Relaxed structures from a DFT study of Co(CO)3(NO) adsorbed on Ru(0001), with a quarter layer of O in hcp hollows (2×2)

They can include metastable forms and reference structures, such as a clean host or a free molecule. Learned potentials proposed many of the starting structures, and made any amorphous part.

A slab (C3CoNO8Ru64), relaxed in r2SCAN+rVV10 with the first 32 atoms held:
77
Lattice="10.788 0 0 -5.394 9.3427 0 0 0 28" pbc="T T F"
Ru 0 1.557 5
Ru 2.697 1.557 5
Ru 5.394 1.557 5
Ru 8.091 1.557 5
Ru -1.349 3.893 5
Ru 1.349 3.893 5
Ru 4.045 3.893 5
Ru 6.743 3.893 5
Ru -2.697 6.229 5
Ru 0 6.229 5
Ru 2.697 6.229 5
Ru 5.394 6.229 5
Ru -4.045 8.564 5
Ru -1.349 8.564 5
Ru 1.349 8.564 5
Ru 4.045 8.564 5
Ru 1.349 0.779 7.126
Ru 4.045 0.779 7.126
Ru 6.743 0.779 7.126
Ru 9.44 0.779 7.126
Ru 0 3.114 7.126
Ru 2.697 3.114 7.126
Ru 5.394 3.114 7.126
Ru 8.091 3.114 7.126
Ru -1.349 5.45 7.126
Ru 1.349 5.45 7.126
Ru 4.045 5.45 7.126
Ru 6.743 5.45 7.126
Ru -2.697 7.786 7.126
Ru 0 7.786 7.126
Ru 2.697 7.786 7.126
Ru 5.394 7.786 7.126
Ru 0.017 1.551 9.203
Ru 5.395 1.559 9.21
Ru -2.682 6.217 9.229
Ru 0.007 6.189 9.248
Ru 2.709 6.214 9.211
Ru 2.7 1.532 9.26
Ru 8.097 1.536 9.262
Ru -1.312 3.906 9.278
Ru 1.311 3.911 9.264
Ru 4.07 3.903 9.263
Ru 6.718 3.904 9.269
Ru 5.398 6.197 9.268
Ru -4.02 8.577 9.265
Ru -1.372 8.585 9.26
Ru 1.373 8.575 9.256
Ru 4.028 8.573 9.253
Ru 1.433 0.716 11.348
Ru 3.975 0.734 11.349
Ru 6.83 0.728 11.334
Ru 9.363 0.709 11.328
Ru 8.07 3.107 11.284
Ru -0.002 7.816 11.26
Ru 5.397 7.783 11.257
Ru -2.714 7.876 11.346
Ru 2.714 7.884 11.333
Ru -0.01 3.109 11.416
Ru 2.691 3.12 11.404
Ru 5.398 3.203 11.354
Ru 1.334 5.442 11.422
Ru 4.137 5.412 11.353
Ru 6.661 5.421 11.35
Ru -1.315 5.44 11.504
O 0.001 1.38 12.507
O 5.429 1.539 12.473
O 2.822 6.309 12.51
O -2.835 6.315 12.552
N 0.061 6.182 12.915
C -1.381 3.679 13.09
C 2.891 3.011 13.284
O 0.059 7.383 13.335
O 8.369 3.155 13.454
Co 0.126 4.513 13.503
O 3.077 2.916 14.414
C 0.244 4.454 15.247
O 0.308 4.394 16.385

A slab (C3CoNO8Ru64), relaxed in rev-vdW-DF2 with the first 32 atoms held:
77
Lattice="10.8452 0 0 -5.4226 9.3922 0 0 0 28.1484" pbc="T T F"
Ru 0 1.565 5.027
Ru 2.711 1.565 5.027
Ru 5.423 1.565 5.027
Ru 8.134 1.565 5.027
Ru -1.356 3.914 5.027
Ru 1.356 3.914 5.027
Ru 4.066 3.914 5.027
Ru 6.779 3.914 5.027
Ru -2.711 6.262 5.027
Ru 0 6.262 5.027
Ru 2.711 6.262 5.027
Ru 5.423 6.262 5.027
Ru -4.066 8.609 5.027
Ru -1.356 8.609 5.027
Ru 1.356 8.609 5.027
Ru 4.066 8.609 5.027
Ru 1.356 0.783 7.164
Ru 4.066 0.783 7.164
Ru 6.779 0.783 7.164
Ru 9.49 0.783 7.164
Ru 0 3.131 7.164
Ru 2.711 3.131 7.164
Ru 5.423 3.131 7.164
Ru 8.134 3.131 7.164
Ru -1.356 5.479 7.164
Ru 1.356 5.479 7.164
Ru 4.066 5.479 7.164
Ru 6.779 5.479 7.164
Ru -2.711 7.827 7.164
Ru 0 7.827 7.164
Ru 2.711 7.827 7.164
Ru 5.423 7.827 7.164
Ru 2.715 1.54 9.307
Ru 8.139 1.538 9.305
Ru 0.006 1.562 9.255
Ru 5.425 1.572 9.274
Ru -1.33 3.924 9.305
Ru 1.333 3.926 9.304
Ru 4.111 3.932 9.322
Ru 6.737 3.938 9.321
Ru 0.005 6.232 9.299
Ru 5.429 6.215 9.322
Ru -2.716 6.256 9.275
Ru 2.723 6.255 9.273
Ru -4.043 8.619 9.307
Ru -1.379 8.623 9.3
Ru 1.384 8.62 9.299
Ru 4.045 8.623 9.304
Ru 2.675 3.11 11.342
Ru 8.17 3.11 11.342
Ru 0 7.827 11.306
Ru 5.423 7.869 11.342
Ru 1.439 0.735 11.401
Ru 4 0.715 11.397
Ru 6.851 0.713 11.398
Ru 9.415 0.739 11.396
Ru 0 3.218 11.396
Ru -1.258 5.451 11.398
Ru 1.266 5.454 11.397
Ru -2.686 7.919 11.397
Ru 2.688 7.917 11.397
Ru 5.423 3.115 11.584
Ru 4.056 5.485 11.581
Ru 6.793 5.487 11.584
O 0.006 1.562 12.534
O 5.428 1.337 12.619
O -2.51 6.372 12.618
O 2.518 6.373 12.622
C 3.913 3.818 12.978
C 6.94 3.82 12.975
C 5.428 6.443 12.978
O 2.938 3.26 13.509
O 7.913 3.259 13.508
O 5.424 7.566 13.509
Co 5.426 4.695 13.67
N 5.427 4.695 15.311
O 5.425 4.696 16.468

A slab (C3CoNO8Ru64), relaxed in vdW-DF2 with the first 32 atoms held:
77
Lattice="11.1785 0 0 -5.5893 9.6809 0 0 0 29.0136" pbc="T T F"
Ru 0 1.613 5.181
Ru 2.795 1.613 5.181
Ru 5.589 1.613 5.181
Ru 8.384 1.613 5.181
Ru -1.398 4.034 5.181
Ru 1.398 4.034 5.181
Ru 4.191 4.034 5.181
Ru 6.987 4.034 5.181
Ru -2.795 6.455 5.181
Ru 0 6.455 5.181
Ru 2.795 6.455 5.181
Ru 5.589 6.455 5.181
Ru -4.191 8.874 5.181
Ru -1.398 8.874 5.181
Ru 1.398 8.874 5.181
Ru 4.191 8.874 5.181
Ru 1.398 0.807 7.384
Ru 4.191 0.807 7.384
Ru 6.987 0.807 7.384
Ru 9.782 0.807 7.384
Ru 0 3.227 7.384
Ru 2.795 3.227 7.384
Ru 5.589 3.227 7.384
Ru 8.384 3.227 7.384
Ru -1.398 5.647 7.384
Ru 1.398 5.647 7.384
Ru 4.191 5.647 7.384
Ru 6.987 5.647 7.384
Ru -2.795 8.068 7.384
Ru 0 8.068 7.384
Ru 2.795 8.068 7.384
Ru 5.589 8.068 7.384
Ru 0.006 1.61 9.531
Ru 2.797 1.583 9.597
Ru 5.592 1.625 9.557
Ru 8.391 1.58 9.594
Ru -1.365 4.045 9.594
Ru 1.368 4.048 9.592
Ru 4.243 4.054 9.611
Ru 6.939 4.061 9.609
Ru -2.803 6.446 9.557
Ru 0.005 6.417 9.583
Ru 2.809 6.446 9.556
Ru 5.597 6.4 9.611
Ru -4.164 8.888 9.597
Ru -1.427 8.891 9.582
Ru 1.432 8.888 9.583
Ru 4.165 8.893 9.592
Ru 0 8.068 11.637
Ru 4.111 0.728 11.748
Ru 7.074 0.726 11.749
Ru 2.76 3.209 11.675
Ru 8.418 3.208 11.676
Ru -1.283 5.612 11.749
Ru 1.291 5.615 11.748
Ru 5.588 8.107 11.675
Ru -2.766 8.177 11.748
Ru 2.769 8.176 11.748
Ru 1.496 0.75 11.756
Ru 9.691 0.755 11.751
Ru 0 3.331 11.751
Ru 4.194 5.646 11.946
Ru 5.59 3.224 11.953
Ru 6.99 5.649 11.953
O 0.006 1.61 12.872
O 5.595 1.372 12.961
O -2.582 6.57 12.961
O 2.592 6.571 12.962
C 4.047 3.941 13.433
C 7.14 3.945 13.431
C 5.597 6.626 13.433
O 3.076 3.386 13.943
O 8.109 3.386 13.943
O 5.592 7.745 13.943
Co 5.592 4.839 14.136
N 5.592 4.84 15.811
O 5.591 4.841 16.976
